Relaxed surfaces of Gd2RuPd (P4/mmm)

Miller indices refer to the conventional cell with roughly a = 3.5 Å, c = 14.1 Å. A slab's termination, or an adsorbate's site, needn't be the most stable one. Unless it was free, the lattice is the bulk crystal's, which may come from another functional.

A (001) slab (8 Gd, 4 Pd and 4 Ru atoms, net moment 28 μB), relaxed in RPBE with the first 10 atoms held:
16
Lattice="4.9496 0 0 0 4.9496 0 0 0 29.7367" pbc="T T F"
Gd 2.475 0 11.445
Gd 0 2.475 11.445
Ru 0 0 13.08
Ru 2.475 2.475 13.08
Gd 2.475 0 14.868
Gd 0 2.475 14.868
Ru 0 0 16.656
Ru 2.475 2.475 16.656
Gd 2.475 0 18.292
Gd 0 2.475 18.292
Gd 2.475 0 8.014
Pd 0 0 9.605
Pd 2.475 2.475 9.605
Pd 0 0 20.131
Pd 2.475 2.475 20.131
Gd 0 2.475 21.723

A (001) slab with N added as an adsorbate (8 Gd, 1 N, 4 Pd and 4 Ru atoms, net moment 42.4 μB), relaxed in RPBE with the first 13 atoms held:
17
Lattice="4.9496 0 0 0 4.9496 0 0 0 29.7367" pbc="T T F"
Gd 2.475 0 6.764
Pd 0 0 8.355
Pd 2.475 2.475 8.355
Gd 2.475 0 10.195
Gd 0 2.475 10.195
Ru 0 0 11.83
Ru 2.475 2.475 11.83
Gd 2.475 0 13.618
Gd 0 2.475 13.618
Ru 0 0 15.406
Ru 2.475 2.475 15.406
Gd 2.475 0 17.042
Gd 0 2.475 17.042
Pd 4.937 0 18.72
Pd 2.551 2.475 18.687
Gd 0.107 2.475 20.666
N 2.876 2.475 20.663

A (001) slab with N added as an adsorbate (8 Gd, 1 N, 4 Pd and 4 Ru atoms, net moment 28 μB), relaxed in RPBE with the first 13 atoms held:
17
Lattice="4.9496 0 0 0 4.9496 0 0 0 29.7367" pbc="T T F"
Gd 2.475 0 6.764
Pd 0 0 8.355
Pd 2.475 2.475 8.355
Gd 2.475 0 10.195
Gd 0 2.475 10.195
Ru 0 0 11.83
Ru 2.475 2.475 11.83
Gd 2.475 0 13.618
Gd 0 2.475 13.618
Ru 0 0 15.406
Ru 2.475 2.475 15.406
Gd 2.475 0 17.042
Gd 0 2.475 17.042
N 1.171 3.646 18.715
Pd 4.802 0.367 19.015
Pd 2.842 2.328 19.015
Gd 0.333 2.807 20.465

A (001) slab (8 Gd, 4 Pd and 4 Ru atoms, net moment 28 μB), relaxed in RPBE with the first 13 atoms held:
16
Lattice="4.9496 0 0 0 4.9496 0 0 0 29.7367" pbc="T T F"
Gd 2.475 0 6.764
Pd 0 0 8.355
Pd 2.475 2.475 8.355
Gd 2.475 0 10.195
Gd 0 2.475 10.195
Ru 0 0 11.83
Ru 2.475 2.475 11.83
Gd 2.475 0 13.618
Gd 0 2.475 13.618
Ru 0 0 15.406
Ru 2.475 2.475 15.406
Gd 2.475 0 17.042
Gd 0 2.475 17.042
Pd 4.887 0.131 18.903
Pd 2.606 2.413 18.903
Gd 0.215 2.689 20.464
